Relaxed structures from a DFT study of As on In's site near the interface of Al2O3 on In-terminated InAs(001)

They can include metastable forms and reference structures, such as a clean host or a free molecule. Learned potentials proposed many of the starting structures, and made any amorphous part.

A periodic cell (Al62As41H2In47O104, charge +1, net moment 1 μB), relaxed in HSE06:
256
Lattice="12.2171 0 0 0 12.2171 0 -0.1269 -0.2775 28.9809" pbc="T T T"
In 3.287 5.457 0.018
O 10.153 9.994 -0.003
In 2.688 0.173 0.313
In 6.316 8.757 0.486
In 11.935 9.005 0.519
In 6.146 3.019 0.62
In 8.943 6.145 0.571
In 9.271 11.794 0.642
As 1.401 4.181 1.465
As 4.459 7.325 1.645
As 1.457 10.572 1.78
As 10.743 1.331 1.901
As 4.404 1.483 1.866
As 7.425 10.585 2.005
As 7.547 4.585 2.141
As 10.616 7.412 2.114
In 0.069 5.782 3.231
In 3.005 8.959 3.19
In 9.153 2.917 3.359
In 2.866 2.99 3.35
In 0.027 12.053 3.441
In 5.906 12.148 3.424
In 5.901 6.046 3.492
In 9.039 9.031 3.454
As 1.502 7.429 4.782
As 7.56 1.402 4.875
As 10.706 4.405 4.884
As 4.445 10.486 4.859
As 10.636 10.553 4.93
As 1.484 1.392 4.965
As 4.412 4.45 4.955
As 7.486 7.534 4.988
In 9.096 5.939 6.345
In 12.149 8.909 6.337
In 6.023 2.918 6.4
In 3.004 12.032 6.426
In 9.071 12.08 6.417
In 12.13 2.878 6.458
In 2.918 5.989 6.466
In 5.998 9.09 6.479
As 4.52 1.36 7.941
As 7.556 4.457 7.911
As 10.598 7.454 7.914
As 1.443 10.467 7.939
As 10.587 1.375 7.966
As 1.433 4.418 7.978
As 4.486 7.508 8.028
As 7.553 10.58 7.992
In 9.084 8.992 9.448
As 3.03 9.068 9.419
In 2.982 2.883 9.455
In 9.065 2.939 9.466
In 6.071 5.933 9.529
In 12.092 5.924 9.454
In 12.12 12.05 9.454
In 6.032 12.103 9.52
As 1.574 7.56 10.785
As 1.419 1.375 10.974
As 7.548 1.453 11.044
As 4.538 4.353 10.989
As 7.602 7.468 11.024
As 10.601 10.542 10.956
As 4.454 10.556 11.037
As 10.592 4.403 11.072
In 0.07 9.075 12.336
In 3.023 5.969 12.382
In 9.105 -0.111 12.484
In 6.046 8.983 12.526
In 2.943 -0.031 12.582
In 12.112 2.822 12.581
In 9.129 5.99 12.628
In 6.026 2.915 12.664
As 10.9 7.517 13.845
As 1.465 4.463 13.939
As 4.39 7.515 13.933
As 7.495 10.669 13.938
As 1.427 10.581 14.005
As 10.656 1.233 14.185
As 4.456 1.404 14.219
As 7.479 4.539 14.198
In 9.234 9.14 15.129
In 8.771 2.588 15.386
In 3.176 3.311 15.544
In 0.03 5.965 15.518
H 8.279 7.687 15.517
In 5.739 6.007 15.647
In 2.941 9.145 15.566
In 11.996 11.679 15.741
In 5.882 11.894 15.72
O 7.198 1.333 16.006
O 4.755 10.089 16.11
O 10.991 9.905 16.251
O 4.015 5.028 16.511
O 10.908 5.142 16.725
O 6.444 7.573 16.872
O 1.409 6.734 16.969
O 3.82 7.703 17.13
O 1.176 0.067 17.225
Al 5.205 8.768 17.199
O 2.376 2.618 17.341
O 8.361 9.789 17.28
O 8.931 2.655 17.422
O 1.744 9.619 17.479
Al 3.043 6.123 17.598
O 9.734 7.703 17.572
Al 7.965 8.071 17.63
Al 9.8 5.931 17.733
Al 7.258 1.354 17.777
O 11.453 1.766 17.783
O 8.161 5.312 17.792
Al 10.697 9.197 17.839
O 6.006 0.071 17.924
Al 0.92 1.678 17.938
Al 1.307 8.071 18.134
O 8.654 0.455 18.445
Al 1.852 11.14 18.388
Al 8.675 10.953 18.543
Al 8.209 3.77 18.572
O 5.739 9.625 18.593
Al 9.981 1.746 18.714
O 6.717 2.784 18.735
O 10.435 10.669 18.801
O 11.971 8.454 18.898
O 3.43 11.457 18.898
Al 2.924 3.14 18.968
O 2.61 4.88 18.951
Al 5.104 11.227 18.985
O 2.431 7.356 19.289
O 7.559 7.692 19.331
O 5.534 5.127 19.436
O 10.011 5.878 19.481
O 1.582 2.136 19.594
O 9.198 3.03 19.858
Al 6.367 6.508 19.933
O 0.783 11.533 19.875
O 8.034 10.216 19.958
O 4.223 2.646 20.084
Al 5.794 3.539 20.054
Al 6.562 9.166 20.208
Al 11.19 11.513 20.157
O 10.613 0.937 20.304
O 0.226 6.189 20.326
O 5.258 7.833 20.343
Al 1.933 5.696 20.422
O 11.536 3.399 20.464
Al 11.129 5.046 20.539
Al 3.55 7.917 20.544
Al 11.627 7.829 20.562
Al 9.063 6.615 20.84
O 5.535 10.785 20.754
Al 0.813 2.8 21.04
O 9.886 8.163 20.953
O 2.967 9.425 21.229
O 7.463 6.082 21.267
Al 1.533 -0.054 21.411
Al 10.087 2.394 21.363
Al 8.92 9.738 21.436
O 3.089 6.512 21.492
O 10.598 10.539 21.524
O 3.288 0.093 21.607
Al 4.224 1.651 21.641
O 6.69 3.588 21.581
O 1.698 4.234 21.57
O 5.921 1.091 21.656
O 10.117 5.535 21.875
O 7.347 8.813 21.937
Al 4.077 10.66 21.918
O 0.295 8.288 21.955
O 0.826 1.402 22.1
Al 6.592 11.748 22.248
O 8.763 1.679 22.348
O 8.266 11.171 22.348
Al 1.652 9.343 22.504
O 0.838 10.94 22.454
Al 7.069 2.181 22.608
Al 7.08 5.151 22.732
O 3.831 2.707 22.932
O 10.988 2.972 22.911
O 5.274 5.173 22.996
Al 4.026 6.411 22.96
O 4.823 7.919 23.145
Al 11.417 10.771 23.093
O 5.352 10.939 23.16
Al 8.974 0.204 23.445
Al 1.492 4.584 23.354
O 0.125 5.623 23.415
Al 6.529 8.159 23.385
O 10.846 0.218 23.502
O 8.463 4.352 23.524
Al 12.065 1.7 23.642
Al 10.438 4.982 23.59
O 3.01 10.402 23.592
O 7.15 0.588 23.788
Al 0.017 7.443 23.8
O 1.782 8.237 23.833
Al 4.788 3.738 23.915
O 2.838 5.575 24.038
O 7.222 6.627 23.98
O 6.343 2.862 24.182
O 11.495 9.381 24.17
O 1.068 3.141 24.267
O 10.474 6.746 24.293
Al 4.262 11.31 24.442
O 6.567 9.091 24.964
O 8.928 11.35 24.953
O 4.488 0.682 25.055
Al 8.336 3.636 25.126
Al 2.661 9.181 25.061
O 0.616 0.908 25.238
Al 6.489 1.291 25.332
O 10.073 4.15 25.331
O 4.498 4.524 25.547
Al 7.488 10.473 25.537
Al 3.41 5.96 25.72
O 0.386 7.538 25.691
Al 7.314 6.407 25.769
O 3.568 7.76 25.761
O 4.207 10.158 25.779
O 8.174 2.018 25.901
Al 1.31 2.462 25.869
Al 11.983 9.281 25.893
Al 10.45 6.9 26.021
O 1.431 10.162 26.002
O 7.253 4.631 26.165
Al 5.201 8.445 26.164
O 6.449 11.739 26.222
O 11.38 10.928 26.425
Al 0.675 11.787 26.412
O 5.834 6.874 26.539
O 8.748 7.099 26.496
Al 9.698 11.185 26.549
Al 4.1 1.386 26.624
O 5.636 2.246 26.702
O 2.758 2.365 26.732
Al 5.662 4.04 26.767
Al 10.913 4.035 26.855
O 10.732 8.437 26.922
O 8.434 9.962 26.926
O 0.197 3.141 27.025
O 2.308 5.674 27.073
O 11.409 5.718 27.051
Al 5.11 10.982 27.105
Al 0.758 6.61 27.166
Al 8.718 1.799 27.611
O 9.47 0.205 27.725
Al 9.107 8.563 27.749
O 5.505 9.403 27.721
O 4.047 -0.029 27.75
O 10.081 2.884 27.919
O 0.955 0.357 28.001
H 9.158 5.027 28.115
O 5.011 4.26 28.399
O 0.94 7.562 28.566
In 11.948 2.052 28.799
O 7.542 1.672 28.851
O 8.023 7.736 28.933

A periodic cell (Al62As41H2In47O104), relaxed in HSE06:
256
Lattice="12.2171 0 0 0 12.2171 0 -0.1269 -0.2775 28.9809" pbc="T T T"
In 3.29 5.46 0.022
In 2.683 0.163 0.313
In 6.309 8.755 0.486
In 11.936 9.006 0.534
In 6.142 3.016 0.632
In 8.942 6.138 0.566
In 9.27 11.79 0.647
As 1.396 4.189 1.453
As 4.456 7.322 1.65
As 1.453 10.571 1.791
As 10.739 1.331 1.896
As 4.402 1.464 1.857
As 7.405 10.591 1.989
As 7.549 4.583 2.139
As 10.612 7.405 2.107
In 0.068 5.786 3.243
In 3 8.954 3.211
In 2.856 2.976 3.329
In 9.145 2.908 3.368
In 9.019 9.027 3.431
In 5.886 12.128 3.443
In 5.901 6.036 3.5
In 0.011 12.053 3.451
As 1.495 7.426 4.796
As 7.546 1.391 4.871
As 4.407 4.415 4.925
As 10.703 4.4 4.88
As 4.434 10.469 4.888
As 10.594 10.551 4.901
As 1.479 1.399 4.951
As 7.49 7.532 4.976
In 9.094 5.937 6.345
In 12.127 8.945 6.326
In 6.005 2.897 6.408
In 2.952 12.016 6.441
In 9.044 12.063 6.423
In 12.126 2.872 6.46
In 2.943 5.961 6.452
In 5.977 9.031 6.506
As 4.51 1.332 7.947
As 7.566 4.431 7.897
As 10.598 7.456 7.905
As 1.369 10.491 7.917
As 10.562 1.379 7.953
As 1.432 4.411 7.97
As 4.503 7.416 8.015
As 7.522 10.568 8.001
In 9.077 8.989 9.445
As 3.058 9.086 9.378
In 12.098 12.055 9.423
In 2.979 2.872 9.453
In 9.073 2.943 9.464
In 6.08 5.904 9.501
In 12.109 5.939 9.452
In 6.018 12.091 9.57
As 1.594 7.561 10.76
As 1.415 1.363 10.971
As 7.562 1.462 11.047
As 4.541 4.345 10.987
As 7.585 7.466 11.017
As 10.601 10.542 10.952
As 10.601 4.411 11.061
As 4.462 10.584 11.101
In 0.085 9.063 12.307
In 3.021 5.981 12.357
In 9.112 -0.111 12.485
In 6.058 9.022 12.524
In 2.976 -0.009 12.585
In 12.124 2.83 12.569
In 9.128 5.996 12.606
In 6.03 2.914 12.662
As 10.905 7.516 13.834
As 1.474 4.472 13.936
As 4.401 7.522 13.915
As 1.438 10.583 13.982
As 7.529 10.659 13.961
As 10.671 1.239 14.183
As 4.462 1.422 14.239
As 7.489 4.544 14.194
In 9.271 9.14 15.128
In 8.785 2.593 15.38
In 3.186 3.326 15.54
In 0.033 5.969 15.511
In 2.955 9.152 15.538
In 5.739 6.016 15.624
H 8.311 7.699 15.593
In 12.021 11.671 15.717
In 5.898 11.899 15.708
O 7.215 1.339 16.006
O 4.759 10.099 16.111
O 11.016 9.905 16.261
O 4.023 5.04 16.514
O 10.923 5.149 16.736
O 6.435 7.572 16.874
O 1.41 6.738 16.974
O 3.811 7.718 17.135
O 1.177 0.079 17.224
Al 5.203 8.773 17.196
O 2.383 2.63 17.342
O 8.371 9.795 17.283
O 8.941 2.663 17.423
O 1.757 9.634 17.479
Al 3.047 6.131 17.589
O 9.757 7.711 17.596
Al 7.979 8.069 17.596
Al 9.819 5.94 17.744
Al 7.272 1.36 17.773
O 11.465 1.798 17.801
O 8.177 5.325 17.808
Al 10.714 9.204 17.847
O 6.02 0.078 17.924
Al 0.93 1.69 17.935
Al 1.326 8.085 18.128
O 8.666 0.463 18.448
Al 1.86 11.153 18.382
Al 8.683 10.959 18.54
Al 8.222 3.777 18.572
O 5.733 9.633 18.592
Al 9.99 1.756 18.717
O 6.731 2.79 18.735
O 10.442 10.675 18.806
O 11.992 8.466 18.904
O 3.434 11.479 18.902
Al 2.935 3.15 18.964
O 2.619 4.888 18.952
Al 5.109 11.238 18.978
O 2.435 7.364 19.296
O 7.564 7.707 19.311
O 5.543 5.132 19.435
O 10.029 5.883 19.491
O 1.597 2.143 19.597
O 9.209 3.04 19.862
Al 6.383 6.515 19.912
O 0.79 11.544 19.875
Al 5.805 3.545 20.05
O 8.04 10.229 19.959
O 4.234 2.652 20.081
Al 6.573 9.169 20.191
Al 11.198 11.521 20.158
O 10.619 0.944 20.31
O 0.236 6.194 20.335
O 5.27 7.835 20.34
Al 1.945 5.707 20.419
O 11.547 3.403 20.484
Al 11.143 5.05 20.55
Al 3.563 7.922 20.541
Al 11.638 7.835 20.559
Al 9.077 6.617 20.844
O 5.543 10.795 20.751
Al 0.832 2.807 21.041
O 9.895 8.167 20.955
O 2.977 9.43 21.225
O 7.473 6.085 21.254
Al 1.539 -0.045 21.409
Al 10.095 2.399 21.367
Al 8.926 9.742 21.431
O 3.102 6.518 21.492
O 10.603 10.545 21.523
O 3.294 0.101 21.607
Al 4.232 1.657 21.636
O 6.697 3.591 21.579
O 1.712 4.243 21.572
O 5.928 1.095 21.654
O 10.123 5.535 21.882
O 7.355 8.815 21.929
Al 4.084 10.669 21.909
O 0.3 8.296 21.954
O 0.831 1.411 22.103
Al 6.598 11.749 22.239
O 8.769 1.68 22.348
O 8.272 11.172 22.35
Al 1.66 9.35 22.499
O 0.844 10.947 22.451
Al 7.076 2.183 22.607
Al 7.088 5.153 22.721
O 3.837 2.713 22.926
O 10.984 2.979 22.927
O 5.283 5.175 22.996
Al 4.036 6.415 22.96
O 4.832 7.921 23.147
Al 11.423 10.776 23.091
O 5.357 10.942 23.155
Al 8.978 0.206 23.447
Al 1.505 4.592 23.356
O 0.136 5.628 23.416
Al 6.539 8.162 23.377
O 10.85 0.222 23.5
O 8.463 4.349 23.522
Al 12.068 1.706 23.644
Al 10.446 4.978 23.593
O 3.013 10.408 23.586
O 7.155 0.588 23.785
Al 0.024 7.449 23.799
O 1.789 8.243 23.827
Al 4.794 3.739 23.914
O 2.85 5.583 24.04
O 7.233 6.629 23.967
O 6.346 2.86 24.179
O 11.499 9.387 24.167
O 1.077 3.147 24.266
O 10.481 6.747 24.29
Al 4.266 11.313 24.435
O 4.487 0.684 25.045
O 6.573 9.092 24.956
O 8.933 11.351 24.954
Al 8.337 3.636 25.125
Al 2.659 9.188 25.058
O 0.614 0.915 25.236
Al 6.492 1.291 25.328
O 10.072 4.159 25.334
O 4.499 4.516 25.546
Al 7.491 10.474 25.532
Al 3.428 5.967 25.725
O 0.395 7.548 25.685
Al 7.311 6.402 25.756
O 3.562 7.769 25.759
O 4.211 10.159 25.769
O 8.178 2.018 25.897
Al 1.312 2.468 25.869
Al 11.983 9.284 25.892
Al 10.444 6.9 26.017
O 1.432 10.171 25.995
Al 5.199 8.447 26.149
O 7.25 4.629 26.16
O 6.448 11.737 26.214
O 11.381 10.931 26.425
Al 0.674 11.794 26.411
O 5.816 6.864 26.504
O 8.741 7.096 26.487
Al 4.1 1.381 26.619
Al 9.698 11.181 26.555
O 5.636 2.24 26.695
O 2.762 2.364 26.727
Al 5.662 4.031 26.767
Al 10.913 4.042 26.858
O 10.722 8.441 26.905
O 8.43 9.96 26.922
O 0.198 3.149 27.021
O 11.414 5.725 27.044
O 2.316 5.682 27.07
Al 5.112 10.978 27.101
Al 0.765 6.619 27.159
Al 8.721 1.8 27.611
O 4.043 -0.037 27.739
O 9.462 0.203 27.724
Al 9.104 8.562 27.747
O 5.508 9.395 27.708
O 10.084 2.884 27.915
O 0.957 0.362 27.998
H 9.161 5.033 28.102
O 5.012 4.256 28.396
O 0.939 7.586 28.548
O 7.534 1.681 28.838
In 11.959 2.066 28.809
O 8.015 7.73 28.922
O 10.025 9.716 28.969

A periodic cell (Al62As41H2In47O104, charge -1, net moment 1 μB), relaxed in HSE06:
256
Lattice="12.2171 0 0 0 12.2171 0 -0.1269 -0.2775 28.9809" pbc="T T T"
In 3.299 5.477 0.031
In 2.684 0.163 0.322
In 6.317 8.767 0.502
In 11.948 9.009 0.549
In 6.144 3.027 0.648
In 8.947 6.141 0.58
In 9.288 11.784 0.655
As 1.397 4.213 1.446
As 4.463 7.334 1.662
As 1.459 10.575 1.805
As 10.747 1.333 1.898
As 4.402 1.47 1.858
As 7.418 10.6 1.996
As 10.624 7.408 2.111
As 7.552 4.59 2.151
In 3.004 8.961 3.24
In 2.862 3.004 3.32
In 0.076 5.798 3.273
In 9.153 2.912 3.379
In 9.041 9.038 3.441
In 5.911 6.051 3.521
In 0.021 12.064 3.47
In 5.887 12.133 3.45
As 1.506 7.43 4.826
As 1.487 1.437 4.934
As 7.551 1.394 4.874
As 4.407 4.429 4.928
As 10.706 4.403 4.891
As 4.445 10.477 4.898
As 10.614 10.552 4.918
As 7.519 7.545 4.972
In 6.007 2.909 6.409
In 9.106 5.951 6.365
In 12.134 8.943 6.377
In 2.956 12.052 6.427
In 9.051 12.063 6.432
In 12.136 2.882 6.478
In 2.954 5.96 6.498
In 5.987 9.019 6.515
As 4.518 1.347 7.946
As 7.568 4.434 7.901
As 10.618 7.431 7.942
As 1.361 10.578 7.893
As 10.558 1.387 7.958
As 1.412 4.421 7.997
As 4.536 7.419 8.01
As 7.528 10.571 8.001
As 3.339 9.449 9.114
In 9.084 8.987 9.443
In 12.071 12.058 9.447
In 2.981 2.884 9.455
In 9.077 2.955 9.465
In 6.058 5.886 9.505
In 6.052 -0.089 9.567
In 12.159 5.972 9.57
As 1.708 7.631 10.619
As 1.405 1.37 10.974
As 4.514 4.352 11.017
As 7.577 7.455 11.01
As 10.613 10.506 10.975
As 7.585 1.479 11.061
As 10.586 4.402 11.078
As 4.5 10.655 11.095
In 0.128 8.933 12.231
In 2.892 5.998 12.302
In 6.018 8.995 12.5
In 9.112 12.081 12.479
In 2.949 -0.019 12.589
In 12.105 2.821 12.576
In 9.116 5.99 12.611
In 6.013 2.911 12.659
As 10.883 7.517 13.844
As 4.363 7.481 13.883
As 1.408 10.534 13.939
As 7.503 10.636 13.939
As 1.45 4.452 13.956
As 10.661 1.217 14.187
As 4.454 1.405 14.239
As 7.476 4.534 14.2
In 9.258 9.146 15.123
In 8.776 2.579 15.374
In 3.177 3.308 15.53
In 0.006 5.957 15.513
In 2.96 9.143 15.486
In 5.716 6.014 15.598
H 8.307 7.705 15.641
In 12.033 11.642 15.684
In 5.899 11.881 15.696
O 7.211 1.322 16.01
O 4.74 10.092 16.116
O 11.004 9.902 16.267
O 4.015 5.023 16.508
O 10.901 5.158 16.759
O 6.402 7.562 16.872
O 1.393 6.715 16.985
O 3.777 7.707 17.141
O 1.159 0.075 17.218
Al 5.17 8.761 17.197
O 2.386 2.618 17.346
O 8.315 9.815 17.264
O 8.933 2.658 17.424
O 1.749 9.633 17.474
Al 3.034 6.107 17.568
O 9.741 7.73 17.62
Al 7.957 8.082 17.567
Al 7.266 1.349 17.775
O 11.467 1.821 17.82
O 8.167 5.33 17.848
Al 9.803 5.958 17.764
O 6.017 0.066 17.932
Al 0.928 1.686 17.933
Al 10.733 9.196 17.85
Al 1.342 8.079 18.12
Al 1.851 11.15 18.37
O 8.665 0.459 18.453
Al 8.669 10.952 18.529
Al 8.218 3.769 18.575
O 5.689 9.619 18.602
Al 9.985 1.756 18.716
O 6.73 2.779 18.743
O 10.428 10.661 18.807
O 12.002 8.456 18.905
O 3.418 11.49 18.909
Al 2.936 3.143 18.962
O 2.619 4.882 18.951
Al 5.092 11.235 18.976
O 2.422 7.362 19.317
O 7.542 7.721 19.29
O 5.538 5.125 19.442
O 10.041 5.898 19.507
O 1.601 2.135 19.602
O 9.213 3.043 19.866
Al 6.39 6.51 19.896
O 0.779 11.541 19.869
O 8.028 10.228 19.955
O 4.233 2.647 20.083
Al 5.803 3.54 20.052
Al 6.564 9.16 20.181
Al 11.187 11.516 20.151
O 10.612 0.939 20.312
O 0.239 6.182 20.346
Al 1.951 5.71 20.416
O 5.271 7.82 20.356
O 11.549 3.394 20.504
Al 3.565 7.916 20.544
Al 11.146 5.041 20.553
Al 11.638 7.823 20.553
O 5.537 10.797 20.752
Al 9.088 6.608 20.867
Al 0.843 2.805 21.043
O 9.894 8.162 20.965
O 7.478 6.08 21.246
O 2.98 9.426 21.228
Al 1.532 -0.046 21.398
Al 10.097 2.394 21.37
Al 8.92 9.738 21.424
O 3.106 6.512 21.499
O 10.597 10.543 21.519
O 3.288 0.101 21.609
Al 4.23 1.654 21.636
O 6.698 3.585 21.581
O 1.721 4.24 21.574
O 5.925 1.092 21.658
O 10.127 5.518 21.892
O 7.352 8.812 21.926
Al 4.079 10.669 21.911
O 0.296 8.291 21.95
O 0.827 1.408 22.105
Al 6.594 11.741 22.232
O 8.768 1.674 22.347
O 8.269 11.167 22.348
O 0.842 10.944 22.442
Al 1.655 9.347 22.491
Al 7.076 2.178 22.61
Al 7.09 5.146 22.714
O 3.835 2.711 22.926
O 10.976 2.978 22.945
O 5.287 5.168 23.001
Al 4.042 6.41 22.963
Al 11.421 10.773 23.084
O 4.832 7.916 23.164
O 5.356 10.938 23.156
Al 8.976 0.199 23.446
Al 1.518 4.591 23.359
O 0.145 5.622 23.422
Al 6.541 8.158 23.374
O 10.849 0.218 23.498
O 8.457 4.337 23.524
Al 12.067 1.703 23.648
Al 10.458 4.96 23.599
O 3.009 10.411 23.587
O 7.156 0.582 23.786
Al 0.027 7.443 23.799
O 1.789 8.243 23.818
Al 4.794 3.733 23.917
O 2.861 5.583 24.049
O 7.241 6.625 23.956
O 6.342 2.849 24.181
O 11.498 9.388 24.163
O 1.083 3.144 24.265
O 10.485 6.738 24.286
Al 4.266 11.31 24.436
O 4.487 0.681 25.045
O 6.576 9.086 24.955
O 8.933 11.345 24.955
Al 8.338 3.632 25.129
Al 2.651 9.189 25.054
O 0.607 0.916 25.239
Al 6.492 1.285 25.329
O 10.07 4.16 25.341
O 4.497 4.498 25.549
Al 7.491 10.469 25.532
Al 3.454 5.972 25.734
Al 7.3 6.393 25.745
O 0.401 7.553 25.678
O 3.547 7.779 25.765
O 4.213 10.157 25.769
O 8.18 2.014 25.898
Al 1.313 2.467 25.871
Al 11.978 9.283 25.888
Al 10.432 6.892 26.012
O 1.427 10.175 25.99
Al 5.191 8.446 26.139
O 7.247 4.622 26.159
O 6.447 11.731 26.214
O 11.378 10.929 26.426
Al 0.67 11.795 26.416
O 5.782 6.842 26.46
O 8.728 7.086 26.48
Al 4.102 1.37 26.623
Al 9.694 11.175 26.56
O 5.637 2.23 26.696
O 2.762 2.352 26.727
Al 5.661 4.019 26.771
Al 10.916 4.043 26.864
O 10.71 8.437 26.884
O 8.426 9.955 26.924
O 0.203 3.153 27.021
O 11.421 5.728 27.035
O 2.327 5.689 27.071
Al 5.115 10.968 27.105
Al 0.773 6.624 27.151
Al 8.723 1.8 27.614
O 4.045 -0.047 27.741
O 9.453 0.199 27.726
Al 9.104 8.558 27.746
O 5.514 9.382 27.702
O 10.09 2.88 27.914
O 0.959 0.362 27.998
H 9.184 5.044 28.113
O 5.015 4.259 28.396
O 0.94 7.606 28.528
O 7.531 1.702 28.834
In 11.974 2.079 28.822
O 8.013 7.726 28.917
O 10.036 9.711 28.957
